Relaxed structures from a DFT study of gaseous Mo(NtBu)(NMe2); name: (tert-butylimido)(dimethylamido)molybdenum

They can include metastable forms and fragments. An ion may have rearranged or come apart. Learned potentials proposed many of the starting structures.

The neutral form of Mo(NtBu)(NMe2) (6 C, 15 H, 1 Mo and 2 N atoms, quartet), relaxed in ωB97X-D3(BJ):
24
pbc="F F F"
Mo 0.714 -0.711 1.211
C 1.105 -0.661 -2.744
C -0.08 -0.806 -1.78
C -0.898 0.492 -1.74
C -0.968 -1.985 -2.201
N 0.443 -1.085 -0.456
H 1.752 0.174 -2.433
H 0.753 -0.469 -3.771
H 1.71 -1.581 -2.747
H -1.312 0.731 -2.734
H -0.264 1.333 -1.418
H -1.734 0.395 -1.03
H -1.808 -2.101 -1.497
H -0.388 -2.92 -2.2
H -1.377 -1.825 -3.212
C 0.889 0.422 3.847
N 0.343 0.705 2.531
C -0.36 1.964 2.452
H 1.622 1.188 4.167
H 1.419 -0.552 3.85
H 0.099 0.36 4.621
H -1.216 1.997 3.154
H 0.303 2.817 2.696
H -0.749 2.117 1.434

The cation of Mo(NtBu)(NMe2) (6 C, 15 H, 1 Mo and 2 N atoms, charge +1, triplet), relaxed in ωB97X-D3(BJ):
24
pbc="F F F"
Mo 1.947 -0.274 0.963
C 0.636 -0.405 -2.806
C 0.017 -0.672 -1.428
C -1.011 0.403 -1.055
C -0.588 -2.079 -1.349
N 1.097 -0.622 -0.45
H 1.103 0.591 -2.842
H -0.151 -0.444 -3.573
H 1.394 -1.163 -3.049
H -1.84 0.392 -1.777
H -0.554 1.404 -1.072
H -1.425 0.214 -0.053
H -1.003 -2.274 -0.348
H 0.166 -2.846 -1.578
H -1.404 -2.166 -2.083
C -0.137 0.031 2.998
N 0.841 0.704 2.145
C 0.572 2.128 1.952
H -0.096 0.451 4.016
H 0.079 -1.047 3.066
H -1.159 0.162 2.603
H -0.443 2.284 1.55
H 0.658 2.656 2.916
H 1.3 2.571 1.254

The anion of Mo(NtBu)(NMe2) (6 C, 15 H, 1 Mo and 2 N atoms, charge -1, triplet), relaxed in ωB97X-D3(BJ):
24
pbc="F F F"
Mo 0.651 -0.5 1.144
C 1.118 -0.764 -2.84
C -0.086 -0.792 -1.884
C -0.899 0.504 -2.036
C -0.976 -2.004 -2.204
N 0.397 -0.914 -0.533
H 1.766 0.093 -2.595
H 0.8 -0.686 -3.896
H 1.715 -1.681 -2.713
H -1.284 0.627 -3.065
H -0.267 1.37 -1.782
H -1.748 0.493 -1.333
H -1.826 -2.034 -1.503
H -0.4 -2.934 -2.07
H -1.362 -1.967 -3.239
C 0.933 0.394 3.907
N 0.321 0.794 2.661
C -0.394 2.032 2.777
H 1.673 1.141 4.277
H 1.476 -0.562 3.786
H 0.186 0.24 4.719
H -1.215 1.977 3.529
H 0.267 2.874 3.087
H -0.845 2.3 1.808
